Relaxed surfaces of GeSb2Se4 (R-3m)

Miller indices refer to the conventional cell with roughly a = 4.0 Å, c = 39.1 Å. A slab's termination, or an adsorbate's site, needn't be the most stable one. Unless it was free, the lattice is the bulk crystal's, which may come from another functional.

A (0001) slab (GeSb2Se4), relaxed in r2SCAN+D4:
7
Lattice="4.0119 0 0 -2.006 3.4744 0 0 0 24.3531" pbc="T T F"
Se 0 0 7.144
Sb 0 2.316 8.678
Se 2.006 1.158 10.589
Ge 0 0 12.177
Se 0 2.316 13.764
Sb 2.006 1.158 15.675
Se 0 0 17.209
